Relaxed structures: PtS2 on MoSeS

In the stack, the two sheets are strained by up to about 3% to share a cell.

The stack (Mo16Pt13S42Se16), relaxed in r2SCAN+rVV10:
87
Lattice="12.8372 0 0 -6.4186 11.1174 0 0 0 23.0523" pbc="T T F"
Se -0.001 1.854 6.988
Se 3.209 1.854 6.989
Se 6.419 1.853 6.991
Se 9.627 1.853 6.989
Se -1.605 4.633 6.99
Se 1.604 4.632 6.99
Se 4.814 4.632 6.99
Se 8.024 4.632 6.99
Se -3.208 7.412 6.989
Se 0 7.411 6.99
Se 3.209 7.411 6.989
Se 6.419 7.411 6.987
Se -4.814 10.191 6.986
Se -1.604 10.191 6.989
Se 1.604 10.191 6.99
Se 4.813 10.191 6.987
Mo 3.209 0.002 8.692
Mo 6.419 0 8.696
Mo 12.836 0 8.688
Mo 1.603 2.78 8.694
Mo 4.814 2.779 8.696
Mo 8.023 2.779 8.697
Mo 11.23 2.779 8.694
Mo -3.209 5.56 8.695
Mo -0.001 5.559 8.696
Mo 3.21 5.557 8.695
Mo 6.42 5.558 8.694
Mo -4.812 8.339 8.689
Mo -1.603 8.34 8.694
Mo 1.605 8.337 8.695
Mo 4.815 8.336 8.69
Mo 3.208 11.116 8.693
S 9.626 1.849 10.229
S -0.006 1.851 10.221
S 3.204 1.855 10.228
S 6.418 1.853 10.233
S -1.606 4.633 10.231
S 1.603 4.632 10.232
S 4.816 4.633 10.23
S 8.027 4.634 10.23
S -3.206 7.417 10.224
S 0.001 7.412 10.233
S 3.213 7.407 10.227
S 6.425 7.413 10.221
S -4.816 10.195 10.215
S -1.606 10.195 10.227
S 1.605 10.187 10.229
S 4.815 10.185 10.217
S 7.714 0.458 13.576
S 4.266 1.309 13.578
S 0.811 2.168 13.58
S 10.185 3.023 13.579
S 6.726 3.875 13.575
S 3.272 4.731 13.576
S -0.183 5.586 13.573
S -3.642 6.436 13.579
S 5.736 7.295 13.584
S 2.28 8.156 13.577
S -1.17 9.003 13.577
S -4.625 9.858 13.588
S 4.753 10.723 13.585
Pt 0.311 0.171 14.807
Pt 9.69 1.026 14.806
Pt 6.236 1.88 14.807
Pt 2.78 2.735 14.805
Pt -0.677 3.592 14.804
Pt 8.702 4.446 14.805
Pt 5.246 5.3 14.806
Pt 1.791 6.156 14.803
Pt -1.665 7.011 14.804
Pt 7.716 7.866 14.807
Pt 4.258 8.722 14.806
Pt 0.803 9.577 14.805
Pt -2.65 10.432 14.806
S 2.287 0.74 16.035
S 11.664 1.596 16.034
S 8.21 2.451 16.035
S 4.756 3.304 16.035
S 1.299 4.161 16.034
S -2.158 5.014 16.034
S 7.222 5.87 16.035
S 3.766 6.726 16.034
S 0.307 7.58 16.034
S -3.144 8.437 16.034
S 6.234 9.294 16.034
S 2.778 10.148 16.034
S -0.678 11.004 16.035
